Relaxed surfaces of IrSiTe (Pbca)

Miller indices refer to the conventional cell with roughly a = 6.3 Å, b = 6.3 Å, c = 11.4 Å. A slab's termination, or an adsorbate's site, needn't be the most stable one. Unless it was free, the lattice is the bulk crystal's, which may come from another functional.

A (001) slab (8 Ir, 8 Si and 8 Te atoms), relaxed in RPBE:
24
Lattice="6.355 0 0 0 6.3483 0 0 0 24.2968" pbc="T T F"
Te 0.643 3.137 7.038
Te 2.535 6.311 7.038
Ir 3.228 2.33 8.044
Ir 6.304 5.504 8.044
Si 5.418 1.438 8.382
Si 4.115 4.612 8.382
Si 2.193 1.75 10.029
Si 0.984 4.924 10.029
Ir 0.073 0.777 10.469
Ir 3.105 3.951 10.469
Te 3.893 0.092 11.248
Te 5.64 3.266 11.248
Te 0.715 0.092 13.049
Te 2.462 3.266 13.049
Ir 3.25 0.777 13.827
Ir 6.282 3.951 13.827
Si 5.371 1.75 14.268
Si 4.162 4.924 14.268
Si 2.24 1.438 15.915
Si 0.937 4.612 15.915
Ir 0.051 2.33 16.253
Ir 3.127 5.504 16.253
Te 3.82 3.137 17.259
Te 5.712 6.311 17.259

A (001) slab with H added as an adsorbate (1 H, 8 Ir, 8 Si and 8 Te atoms), relaxed in RPBE with the first 14 atoms held:
25
Lattice="0 6.3483 0 -6.355 0 0 0 0 24.2968" pbc="T T F"
Te -5.712 3.137 5.788
Te -3.82 6.311 5.788
Ir -3.127 2.33 6.794
Ir -0.051 5.504 6.794
Si -0.937 1.438 7.132
Si -2.24 4.612 7.132
Si -4.162 1.75 8.779
Si -5.371 4.924 8.779
Ir -6.282 0.777 9.219
Ir -3.25 3.951 9.219
Te -2.462 0.092 9.998
Te -0.715 3.266 9.998
Te -5.64 0.092 11.799
Te -3.893 3.266 11.799
Ir -3.107 0.771 12.56
Ir -0.079 3.961 12.561
Si -1 1.757 13
Si -2.179 4.918 13.034
Si -4.214 1.461 14.7
Si -5.519 4.696 14.687
Ir -0.026 2.395 14.996
Ir -3.363 5.633 15.025
Te -2.543 3.184 15.811
Te -0.78 0.04 15.98
H -3.773 5.787 16.591

A (001) slab with H added as an adsorbate (1 H, 8 Ir, 8 Si and 8 Te atoms, net moment 0.9 μB), relaxed in RPBE with the first 14 atoms held:
25
Lattice="0 6.3483 0 -6.355 0 0 0 0 24.2968" pbc="T T F"
Te -5.712 3.137 5.788
Te -3.82 6.311 5.788
Ir -3.127 2.33 6.794
Ir -0.051 5.504 6.794
Si -0.937 1.438 7.132
Si -2.24 4.612 7.132
Si -4.162 1.75 8.779
Si -5.371 4.924 8.779
Ir -6.282 0.777 9.219
Ir -3.25 3.951 9.219
Te -2.462 0.092 9.998
Te -0.715 3.266 9.998
Te -5.64 0.092 11.799
Te -3.893 3.266 11.799
Ir -3.108 0.781 12.578
Ir -0.064 3.946 12.58
Si -0.996 1.755 13.036
Si -2.182 4.926 12.994
Si -5.367 4.642 14.647
Si -4.079 1.434 14.7
Ir -3.177 5.497 14.996
Ir -6.274 2.326 15.078
Te -0.675 6.314 15.873
Te -2.489 3.132 16.016
H -5.69 3.59 16.054

A (001) slab with H added as an adsorbate (1 H, 8 Ir, 8 Si and 8 Te atoms), relaxed in RPBE with the first 14 atoms held:
25
Lattice="0 6.3483 0 -6.355 0 0 0 0 24.2968" pbc="T T F"
Te -5.712 3.137 5.788
Te -3.82 6.311 5.788
Ir -3.127 2.33 6.794
Ir -0.051 5.504 6.794
Si -0.937 1.438 7.132
Si -2.24 4.612 7.132
Si -4.162 1.75 8.779
Si -5.371 4.924 8.779
Ir -6.282 0.777 9.219
Ir -3.25 3.951 9.219
Te -2.462 0.092 9.998
Te -0.715 3.266 9.998
Te -5.64 0.092 11.799
Te -3.893 3.266 11.799
Ir -3.088 0.816 12.629
Ir -0.078 3.946 12.597
Si -0.901 1.737 13.004
Si -2.187 4.909 13.092
H -2.85 1.867 13.866
Si -5.475 4.546 14.74
Si -4.254 1.259 14.897
Ir -0.029 2.265 15.063
Ir -3.277 5.414 15.062
Te -2.526 3.081 16.069
Te -0.768 6.233 16.05

A (001) slab with H added as an adsorbate (1 H, 8 Ir, 8 Si and 8 Te atoms), relaxed in RPBE with the first 14 atoms held:
25
Lattice="0 6.3483 0 -6.355 0 0 0 0 24.2968" pbc="T T F"
Te -5.712 3.137 5.788
Te -3.82 6.311 5.788
Ir -3.127 2.33 6.794
Ir -0.051 5.504 6.794
Si -0.937 1.438 7.132
Si -2.24 4.612 7.132
Si -4.162 1.75 8.779
Si -5.371 4.924 8.779
Ir -6.282 0.777 9.219
Ir -3.25 3.951 9.219
Te -2.462 0.092 9.998
Te -0.715 3.266 9.998
Te -5.64 0.092 11.799
Te -3.893 3.266 11.799
Ir -3.101 0.786 12.581
Ir -0.077 3.953 12.605
Si -0.968 1.744 13.003
Si -2.194 4.949 13.017
Si -4.204 1.305 14.646
Si -5.44 4.569 14.72
Ir -6.307 2.269 15.033
Ir -3.249 5.476 15.036
Te -2.465 3.075 15.829
Te -0.702 6.271 16.081
H -2.734 2.967 17.504
